Relaxed surfaces of Rh3Nb (Pm-3m)

Miller indices refer to the conventional cell with roughly a = 3.9 Å. A slab's termination, or an adsorbate's site, needn't be the most stable one. Unless it was free, the lattice is the bulk crystal's, which may come from another functional.

A (111) slab (7 Nb and 21 Rh atoms), relaxed in r2SCAN:
28
Lattice="5.4677 0 0 2.7338 4.7352 0 0 0 28.173" pbc="T T F"
Rh 4.112 2.374 7.432
Rh 6.824 2.374 7.432
Rh 5.468 4.723 7.432
Nb 0 0 7.533
Nb 5.468 3.157 9.507
Rh 1.364 0.787 9.637
Rh 4.104 0.787 9.637
Rh 2.734 3.16 9.637
Nb 2.734 1.578 11.882
Rh 5.468 1.583 11.855
Rh 4.104 3.944 11.855
Rh 6.831 3.944 11.855
Nb 0 0 14.087
Rh 2.734 0 14.087
Rh 1.367 2.368 14.087
Rh 4.101 2.368 14.087
Rh 1.371 0.791 16.318
Rh 4.097 0.791 16.318
Rh 2.734 3.153 16.318
Nb 5.468 3.157 16.291
Rh 5.468 1.575 18.536
Rh 4.098 3.948 18.536
Rh 6.838 3.948 18.536
Nb 2.734 1.578 18.666
Nb 0 0 20.64
Rh 2.734 0.013 20.741
Rh 1.378 2.361 20.741
Rh 4.09 2.361 20.741

A (221) slab (16 Nb and 48 Rh atoms), relaxed in r2SCAN:
64
Lattice="5.4677 0 0 0 16.403 0 0 0 25.09" pbc="T T F"
Rh 1.386 1.318 7.541
Rh 4.081 1.318 7.541
Rh 2.734 7.222 8.098
Rh 0 15.472 8.117
Nb 0 7.189 8.227
Nb 2.734 15.581 8.213
Rh 1.376 4.995 8.7
Rh 4.092 4.995 8.7
Rh 1.358 13.245 8.736
Rh 4.11 13.245 8.736
Nb 2.734 2.691 9.309
Rh 0 2.741 9.383
Nb 0 11.007 9.44
Rh 2.734 10.95 9.38
Rh 1.357 8.697 9.849
Rh 4.111 8.697 9.849
Rh 1.363 0.454 10.028
Rh 4.105 0.454 10.028
Nb 2.734 6.366 10.501
Nb 0 14.537 10.547
Rh 0 6.399 10.581
Rh 2.734 14.589 10.656
Rh 1.369 4.104 11.273
Rh 4.098 4.104 11.273
Rh 1.367 12.301 11.283
Rh 4.101 12.301 11.283
Nb 2.734 9.991 11.814
Rh 2.734 1.822 11.91
Nb 0 1.871 11.895
Rh 0 10.011 11.858
Rh 1.356 7.738 12.518
Rh 4.112 7.738 12.518
Rh 1.356 15.955 12.572
Rh 4.112 15.955 12.572
Nb 0 5.419 13.195
Rh 2.734 5.468 13.18
Rh 0 13.682 13.232
Nb 2.734 13.702 13.276
Rh 1.369 3.187 13.817
Rh 4.098 3.187 13.817
Rh 1.367 11.392 13.807
Rh 4.101 11.392 13.807
Rh 2.734 9.105 14.434
Rh 0 0.891 14.509
Nb 0 9.156 14.543
Nb 2.734 0.924 14.589
Rh 1.363 6.837 15.062
Rh 4.105 6.837 15.062
Rh 1.357 14.997 15.24
Rh 4.111 14.997 15.24
Nb 0 12.686 15.65
Rh 0 4.549 15.707
Rh 2.734 12.743 15.71
Nb 2.734 4.599 15.781
Rh 1.376 2.295 16.39
Rh 4.092 2.295 16.39
Rh 1.358 10.449 16.354
Rh 4.11 10.449 16.354
Nb 0 0.102 16.863
Nb 2.734 8.112 16.877
Rh 2.734 0.068 16.992
Rh 0 8.221 16.973
Rh 1.386 5.972 17.549
Rh 4.081 5.972 17.549

A (110) slab (6 Nb and 18 Rh atoms), relaxed in r2SCAN with the first 8 atoms held:
24
Lattice="3.8662 0 0 0 5.4677 0 0 0 29.8161" pbc="T T F"
Nb 0 0 12.858
Rh 0 2.734 12.858
Rh 1.933 1.367 14.225
Rh 1.933 4.101 14.225
Rh 0 0 15.592
Nb 0 2.734 15.592
Rh 1.933 1.367 16.958
Rh 1.933 4.101 16.958
Rh 0 2.734 7.486
Nb 0 0 7.591
Rh 1.933 1.357 8.65
Rh 1.933 4.111 8.65
Rh 0 0 10.09
Nb 0 2.734 10.114
Rh 1.933 1.362 11.485
Rh 1.933 4.105 11.485
Nb 0 0 18.336
Rh 0 2.734 18.326
Rh 1.933 1.371 19.672
Rh 1.933 4.097 19.672
Rh 0 0 20.999
Nb 0 2.734 21.112
Rh 1.933 1.396 22.303
Rh 1.933 4.071 22.303

A (100) slab (4 Nb and 12 Rh atoms), relaxed in r2SCAN with the first 8 atoms held:
16
Lattice="3.8662 0 0 0 3.8662 0 0 0 28.3118" pbc="T T F"
Rh 1.933 0 11.256
Rh 0 1.933 11.256
Nb 0 0 13.189
Rh 1.933 1.933 13.189
Rh 1.933 0 15.122
Rh 0 1.933 15.122
Nb 0 0 17.056
Rh 1.933 1.933 17.056
Rh 1.933 0 7.495
Rh 0 1.933 7.495
Nb 0 0 9.24
Rh 1.933 1.933 9.348
Rh 1.933 0 19.03
Rh 0 1.933 19.03
Nb 0 0 20.813
Rh 1.933 1.933 20.93
